Relaxed structures from a DFT study of Si2H6 adsorbed on Si-terminated PtSi(011) (axes b < a < c)

They can include metastable forms and reference structures, such as a clean host or a free molecule. Learned potentials proposed many of the starting structures, and made any amorphous part.

A slab (H6Pt48Si50), relaxed in rev-vdW-DF2 with the first 48 atoms held:
104
Lattice="13.2958 0 0 -5.9615 11.8844 0 0 0 27.5" pbc="T T F"
Si 6.135 1.099 6
Si 12.101 1.52 6
Si 1.321 4.07 6
Si 7.286 4.491 6
Si -3.494 7.041 6
Si 2.472 7.462 6
Si 4.988 10.012 6
Si -2.342 10.433 6
Pt 3.877 0.831 6.859
Pt 8.06 2.352 6.859
Pt -0.938 3.802 6.859
Pt 3.245 5.323 6.859
Pt 7.544 6.773 6.859
Pt -1.569 8.294 6.859
Pt 2.729 9.744 6.859
Pt 6.912 11.265 6.859
Pt 10.164 0.376 7.21
Pt 1.167 1.826 7.21
Pt 5.35 3.347 7.21
Pt 9.648 4.797 7.21
Pt 0.535 6.318 7.21
Pt 4.834 7.768 7.21
Pt -4.279 9.289 7.21
Pt 0.019 10.739 7.21
Si 7.906 0.108 8.069
Si 10.422 2.658 8.069
Si 3.091 3.079 8.069
Si 5.607 5.629 8.069
Si -1.723 6.051 8.069
Si 0.793 8.601 8.069
Si 6.758 9.022 8.069
Si -4.021 11.572 8.069
Si 4.608 0.151 9.099
Si 7.124 2.701 9.099
Si -0.206 3.122 9.099
Si 2.31 5.672 9.099
Si 8.275 6.093 9.099
Si -2.505 8.643 9.099
Si 3.461 9.065 9.099
Si 5.977 11.615 9.099
Pt 0.567 0.984 9.958
Pt 4.866 2.433 9.958
Pt 9.049 3.955 9.958
Pt 0.051 5.405 9.958
Pt 4.234 6.926 9.958
Pt 8.533 8.376 9.958
Pt -0.58 9.897 9.958
Pt 3.719 11.347 9.958
Pt 6.954 0.474 10.264
Pt 11.176 1.97 10.267
Pt 2.138 3.446 10.263
Pt 6.361 4.942 10.265
Pt -2.676 6.416 10.266
Pt 1.546 7.913 10.266
Pt 5.806 9.387 10.267
Pt -3.269 10.884 10.267
Si 2.847 1.302 11.113
Si 8.944 1.641 11.12
Si -1.97 4.273 11.121
Si 4.129 4.613 11.118
Si 6.512 7.244 11.121
Si -0.685 7.583 11.122
Si 1.698 10.215 11.12
Si 7.797 10.554 11.123
Si -0.438 1.226 12.29
Si 5.534 1.644 12.288
Si 8.046 4.199 12.288
Si 0.717 4.619 12.288
Si 3.232 7.169 12.29
Si 9.2 7.589 12.29
Si -1.583 10.137 12.289
Si 4.387 10.559 12.289
Pt 10.533 0.984 13.05
Pt 1.544 2.429 13.032
Pt 5.719 3.956 13.043
Pt 10.026 5.401 13.049
Pt 0.905 6.928 13.048
Pt 5.213 8.371 13.049
Pt 0.401 11.341 13.04
Pt -3.911 9.897 13.053
Pt 3.576 0.424 13.188
Pt 7.836 1.904 13.198
Pt -1.239 3.401 13.2
Pt 3.02 4.876 13.196
Pt 7.243 6.371 13.2
Pt -1.794 7.846 13.201
Pt 2.43 9.341 13.199
Pt 6.689 10.819 13.202
Si 3.807 2.718 14.147
Si 1.301 0.178 14.171
Si 9.776 3.144 14.165
Si -1 5.691 14.165
Si 4.962 6.111 14.167
Si 7.481 8.661 14.164
Si 0.148 9.087 14.166
Si 2.667 11.632 14.164
H 6.185 1.845 16.213
H -1.063 11.689 16.446
H 2.15 1.91 16.639
Si 5.238 1.106 17.101
H 3.512 3.807 17.333
Si 3.278 2.343 17.523
H 5.936 0.822 18.395
H 2.849 2.121 18.94

A slab (H6Pt48Si50), relaxed in rev-vdW-DF2 with the first 48 atoms held:
104
Lattice="13.2958 0 0 -5.9615 11.8844 0 0 0 27.5" pbc="T T F"
Si 6.135 1.099 6
Si 12.101 1.52 6
Si 1.321 4.07 6
Si 7.286 4.491 6
Si -3.494 7.041 6
Si 2.472 7.462 6
Si 4.988 10.012 6
Si -2.342 10.433 6
Pt 3.877 0.831 6.859
Pt 8.06 2.352 6.859
Pt -0.938 3.802 6.859
Pt 3.245 5.323 6.859
Pt 7.544 6.773 6.859
Pt -1.569 8.294 6.859
Pt 2.729 9.744 6.859
Pt 6.912 11.265 6.859
Pt 10.164 0.376 7.21
Pt 1.167 1.826 7.21
Pt 5.35 3.347 7.21
Pt 9.648 4.797 7.21
Pt 0.535 6.318 7.21
Pt 4.834 7.768 7.21
Pt -4.279 9.289 7.21
Pt 0.019 10.739 7.21
Si 7.906 0.108 8.069
Si 10.422 2.658 8.069
Si 3.091 3.079 8.069
Si 5.607 5.629 8.069
Si -1.723 6.051 8.069
Si 0.793 8.601 8.069
Si 6.758 9.022 8.069
Si -4.021 11.572 8.069
Si 4.608 0.151 9.099
Si 7.124 2.701 9.099
Si -0.206 3.122 9.099
Si 2.31 5.672 9.099
Si 8.275 6.093 9.099
Si -2.505 8.643 9.099
Si 3.461 9.065 9.099
Si 5.977 11.615 9.099
Pt 0.567 0.984 9.958
Pt 4.866 2.433 9.958
Pt 9.049 3.955 9.958
Pt 0.051 5.405 9.958
Pt 4.234 6.926 9.958
Pt 8.533 8.376 9.958
Pt -0.58 9.897 9.958
Pt 3.719 11.347 9.958
Pt 6.952 0.473 10.267
Pt 11.175 1.971 10.267
Pt 2.138 3.445 10.266
Pt 6.361 4.941 10.266
Pt -2.676 6.416 10.265
Pt 1.547 7.913 10.264
Pt 5.806 9.387 10.264
Pt -3.268 10.884 10.266
Si 2.844 1.303 11.12
Si 8.944 1.64 11.121
Si -1.969 4.274 11.121
Si 4.129 4.613 11.118
Si 6.512 7.244 11.12
Si -0.686 7.583 11.119
Si 1.698 10.215 11.119
Si 7.796 10.555 11.12
Si -0.436 1.228 12.289
Si 5.534 1.645 12.288
Si 8.047 4.198 12.288
Si 0.718 4.618 12.291
Si 3.231 7.169 12.289
Si 9.199 7.59 12.289
Si -1.586 10.142 12.286
Si 4.386 10.561 12.288
Pt 10.534 0.985 13.049
Pt 1.546 2.429 13.048
Pt 5.721 3.955 13.046
Pt 10.026 5.401 13.047
Pt 0.906 6.931 13.043
Pt 5.215 8.373 13.042
Pt -3.911 9.899 13.048
Pt 0.397 11.342 13.051
Pt 3.577 0.43 13.199
Pt 7.836 1.903 13.2
Pt -1.237 3.401 13.201
Pt 3.02 4.873 13.194
Pt 7.245 6.371 13.199
Pt -1.797 7.846 13.198
Pt 2.43 9.344 13.196
Pt 6.687 10.818 13.2
Si 1.294 0.174 14.165
Si 3.817 2.72 14.163
Si 9.778 3.145 14.164
Si -1.001 5.694 14.166
Si 4.965 6.111 14.161
Si 7.479 8.663 14.164
Si 0.143 9.086 14.155
Si 2.667 11.635 14.167
H 1.464 4.917 16.124
H 3.383 8.188 16.106
H 1.194 8.386 17.126
H 3.624 4.721 17.213
Si 2.534 7.728 17.247
Si 2.29 5.393 17.275
H 1.611 4.991 18.545
H 3.17 8.174 18.524

A slab (H6Pt48Si50), relaxed in rev-vdW-DF2 with the first 48 atoms held:
104
Lattice="13.2958 0 0 -5.9615 11.8844 0 0 0 27.5" pbc="T T F"
Si 6.135 1.099 6
Si 12.101 1.52 6
Si 1.321 4.07 6
Si 7.286 4.491 6
Si -3.494 7.041 6
Si 2.472 7.462 6
Si 4.988 10.012 6
Si -2.342 10.433 6
Pt 3.877 0.831 6.859
Pt 8.06 2.352 6.859
Pt -0.938 3.802 6.859
Pt 3.245 5.323 6.859
Pt 7.544 6.773 6.859
Pt -1.569 8.294 6.859
Pt 2.729 9.744 6.859
Pt 6.912 11.265 6.859
Pt 10.164 0.376 7.21
Pt 1.167 1.826 7.21
Pt 5.35 3.347 7.21
Pt 9.648 4.797 7.21
Pt 0.535 6.318 7.21
Pt 4.834 7.768 7.21
Pt -4.279 9.289 7.21
Pt 0.019 10.739 7.21
Si 7.906 0.108 8.069
Si 10.422 2.658 8.069
Si 3.091 3.079 8.069
Si 5.607 5.629 8.069
Si -1.723 6.051 8.069
Si 0.793 8.601 8.069
Si 6.758 9.022 8.069
Si -4.021 11.572 8.069
Si 4.608 0.151 9.099
Si 7.124 2.701 9.099
Si -0.206 3.122 9.099
Si 2.31 5.672 9.099
Si 8.275 6.093 9.099
Si -2.505 8.643 9.099
Si 3.461 9.065 9.099
Si 5.977 11.615 9.099
Pt 0.567 0.984 9.958
Pt 4.866 2.433 9.958
Pt 9.049 3.955 9.958
Pt 0.051 5.405 9.958
Pt 4.234 6.926 9.958
Pt 8.533 8.376 9.958
Pt -0.58 9.897 9.958
Pt 3.719 11.347 9.958
Pt 6.954 0.474 10.265
Pt 11.177 1.971 10.264
Pt 2.138 3.444 10.265
Pt 6.361 4.942 10.264
Pt -2.676 6.416 10.266
Pt 1.546 7.913 10.266
Pt 5.805 9.387 10.267
Pt -3.268 10.884 10.267
Si 2.845 1.302 11.121
Si 8.943 1.644 11.114
Si -1.971 4.273 11.122
Si 4.128 4.612 11.119
Si 6.512 7.244 11.12
Si -0.685 7.583 11.121
Si 1.697 10.215 11.121
Si 7.796 10.554 11.121
Si -0.436 1.227 12.288
Si 5.532 1.645 12.289
Si 8.047 4.197 12.289
Si 0.716 4.617 12.29
Si 3.23 7.169 12.289
Si 9.201 7.588 12.288
Si -1.583 10.14 12.29
Si 4.388 10.556 12.288
Pt 10.533 0.983 13.034
Pt 1.543 2.43 13.045
Pt 5.719 3.958 13.039
Pt 0.904 6.927 13.049
Pt 5.212 8.37 13.049
Pt -3.908 9.897 13.05
Pt 0.398 11.341 13.045
Pt 10.025 5.4 13.05
Pt 3.576 0.428 13.2
Pt 7.834 1.902 13.19
Pt -1.24 3.4 13.2
Pt 3.019 4.875 13.2
Pt 7.245 6.371 13.199
Pt -1.793 7.846 13.2
Pt 2.43 9.342 13.201
Pt 6.689 10.816 13.2
Si 1.296 0.173 14.166
Si 3.81 2.72 14.159
Si 9.776 3.136 14.169
Si -1.001 5.69 14.164
Si 4.963 6.111 14.164
Si 7.482 8.661 14.164
Si 0.148 9.086 14.169
Si 2.672 11.635 14.157
H 6.323 2.555 16.13
H 9.773 1.153 16.58
H 6.216 0.198 16.688
Si 6.635 1.544 17.186
Si 8.918 1.577 17.733
H 9.323 2.956 18.143
H 5.84 1.871 18.41
H 9.177 0.644 18.871

A slab (H6Pt48Si50), relaxed in rev-vdW-DF2 with the first 48 atoms held:
104
Lattice="13.2958 0 0 -5.9615 11.8844 0 0 0 27.5" pbc="T T F"
Si 6.135 1.099 6
Si 12.101 1.52 6
Si 1.321 4.07 6
Si 7.286 4.491 6
Si -3.494 7.041 6
Si 2.472 7.462 6
Si 4.988 10.012 6
Si -2.342 10.433 6
Pt 3.877 0.831 6.859
Pt 8.06 2.352 6.859
Pt -0.938 3.802 6.859
Pt 3.245 5.323 6.859
Pt 7.544 6.773 6.859
Pt -1.569 8.294 6.859
Pt 2.729 9.744 6.859
Pt 6.912 11.265 6.859
Pt 10.164 0.376 7.21
Pt 1.167 1.826 7.21
Pt 5.35 3.347 7.21
Pt 9.648 4.797 7.21
Pt 0.535 6.318 7.21
Pt 4.834 7.768 7.21
Pt -4.279 9.289 7.21
Pt 0.019 10.739 7.21
Si 7.906 0.108 8.069
Si 10.422 2.658 8.069
Si 3.091 3.079 8.069
Si 5.607 5.629 8.069
Si -1.723 6.051 8.069
Si 0.793 8.601 8.069
Si 6.758 9.022 8.069
Si -4.021 11.572 8.069
Si 4.608 0.151 9.099
Si 7.124 2.701 9.099
Si -0.206 3.122 9.099
Si 2.31 5.672 9.099
Si 8.275 6.093 9.099
Si -2.505 8.643 9.099
Si 3.461 9.065 9.099
Si 5.977 11.615 9.099
Pt 0.567 0.984 9.958
Pt 4.866 2.433 9.958
Pt 9.049 3.955 9.958
Pt 0.051 5.405 9.958
Pt 4.234 6.926 9.958
Pt 8.533 8.376 9.958
Pt -0.58 9.897 9.958
Pt 3.719 11.347 9.958
Pt 6.953 0.474 10.267
Pt 11.175 1.97 10.265
Pt 2.139 3.445 10.266
Pt 6.361 4.942 10.266
Pt -2.675 6.416 10.264
Pt 1.546 7.912 10.267
Pt 5.805 9.387 10.265
Pt -3.268 10.884 10.265
Si 2.845 1.302 11.121
Si 8.944 1.642 11.121
Si -1.969 4.272 11.119
Si 4.13 4.612 11.12
Si 6.512 7.245 11.118
Si -0.686 7.584 11.119
Si 1.697 10.215 11.121
Si 7.796 10.554 11.12
Si -0.435 1.226 12.289
Si 5.534 1.646 12.289
Si 8.046 4.198 12.291
Si 0.721 4.615 12.286
Si 3.229 7.17 12.288
Si 9.2 7.588 12.29
Si -1.582 10.141 12.288
Si 4.385 10.56 12.288
Pt 10.535 0.985 13.047
Pt 1.547 2.428 13.048
Pt 5.719 3.956 13.048
Pt 10.029 5.402 13.043
Pt 5.21 8.373 13.046
Pt -3.909 9.9 13.042
Pt 0.398 11.343 13.049
Pt 0.905 6.926 13.051
Pt 3.578 0.429 13.2
Pt 7.835 1.905 13.201
Pt -1.236 3.397 13.198
Pt 3.021 4.875 13.199
Pt 7.242 6.37 13.194
Pt -1.793 7.847 13.197
Pt 2.429 9.343 13.2
Pt 6.687 10.818 13.199
Si 1.297 0.17 14.164
Si 3.816 2.72 14.165
Si 9.779 3.144 14.166
Si -0.998 5.686 14.154
Si 4.96 6.117 14.163
Si 7.476 8.664 14.161
Si 0.148 9.086 14.167
Si 2.667 11.636 14.164
H 7.932 4.956 16.118
H -3.272 8.126 16.11
H -2.128 6.238 17.109
H 6.808 6.807 17.215
Si -3.307 7.151 17.242
Si 8 5.904 17.271
H 7.94 5.115 18.539
H -3.181 7.908 18.525

A slab (H6Pt48Si50), relaxed in rev-vdW-DF2 with the first 48 atoms held:
104
Lattice="13.2958 0 0 -5.9615 11.8844 0 0 0 27.5" pbc="T T F"
Si 6.135 1.099 6
Si 12.101 1.52 6
Si 1.321 4.07 6
Si 7.286 4.491 6
Si -3.494 7.041 6
Si 2.472 7.462 6
Si 4.988 10.012 6
Si -2.342 10.433 6
Pt 3.877 0.831 6.859
Pt 8.06 2.352 6.859
Pt -0.938 3.802 6.859
Pt 3.245 5.323 6.859
Pt 7.544 6.773 6.859
Pt -1.569 8.294 6.859
Pt 2.729 9.744 6.859
Pt 6.912 11.265 6.859
Pt 10.164 0.376 7.21
Pt 1.167 1.826 7.21
Pt 5.35 3.347 7.21
Pt 9.648 4.797 7.21
Pt 0.535 6.318 7.21
Pt 4.834 7.768 7.21
Pt -4.279 9.289 7.21
Pt 0.019 10.739 7.21
Si 7.906 0.108 8.069
Si 10.422 2.658 8.069
Si 3.091 3.079 8.069
Si 5.607 5.629 8.069
Si -1.723 6.051 8.069
Si 0.793 8.601 8.069
Si 6.758 9.022 8.069
Si -4.021 11.572 8.069
Si 4.608 0.151 9.099
Si 7.124 2.701 9.099
Si -0.206 3.122 9.099
Si 2.31 5.672 9.099
Si 8.275 6.093 9.099
Si -2.505 8.643 9.099
Si 3.461 9.065 9.099
Si 5.977 11.615 9.099
Pt 0.567 0.984 9.958
Pt 4.866 2.433 9.958
Pt 9.049 3.955 9.958
Pt 0.051 5.405 9.958
Pt 4.234 6.926 9.958
Pt 8.533 8.376 9.958
Pt -0.58 9.897 9.958
Pt 3.719 11.347 9.958
Pt 6.953 0.474 10.267
Pt 11.175 1.97 10.266
Pt 2.138 3.445 10.266
Pt 6.36 4.941 10.266
Pt -2.675 6.416 10.265
Pt 1.547 7.912 10.267
Pt 5.805 9.388 10.267
Pt -3.268 10.885 10.262
Si 2.845 1.302 11.121
Si 8.944 1.641 11.122
Si -1.969 4.273 11.12
Si 4.13 4.611 11.122
Si 6.513 7.245 11.114
Si -0.685 7.582 11.121
Si 1.697 10.215 11.121
Si 7.795 10.556 11.119
Si -0.434 1.226 12.29
Si 5.534 1.646 12.29
Si 8.047 4.195 12.289
Si 0.72 4.616 12.289
Si 3.23 7.17 12.288
Si 9.202 7.586 12.288
Si -1.581 10.141 12.288
Si 4.388 10.559 12.29
Pt 10.534 0.985 13.048
Pt 1.546 2.428 13.049
Pt 10.031 5.4 13.043
Pt 5.213 8.371 13.049
Pt -3.908 9.9 13.032
Pt 0.399 11.343 13.049
Pt 5.719 3.955 13.051
Pt 0.905 6.926 13.051
Pt 3.577 0.429 13.2
Pt 7.836 1.904 13.202
Pt -1.236 3.398 13.198
Pt 3.021 4.875 13.2
Pt 7.245 6.366 13.185
Pt -1.792 7.845 13.198
Pt 2.431 9.343 13.199
Pt 6.689 10.817 13.2
Si 1.298 0.166 14.167
Si 3.815 2.719 14.164
Si 9.778 3.146 14.166
Si -1 5.688 14.166
Si 4.965 6.117 14.161
Si 7.479 8.661 14.156
Si 0.15 9.087 14.165
Si 2.669 11.634 14.165
H -3.037 8.264 16.071
H 8.188 5.538 16.378
H 6.391 7.096 16.847
H -4.65 9.746 17.125
Si -3.978 8.413 17.224
Si 7.753 6.651 17.278
H -3.171 8.392 18.484
H 7.642 6.119 18.672
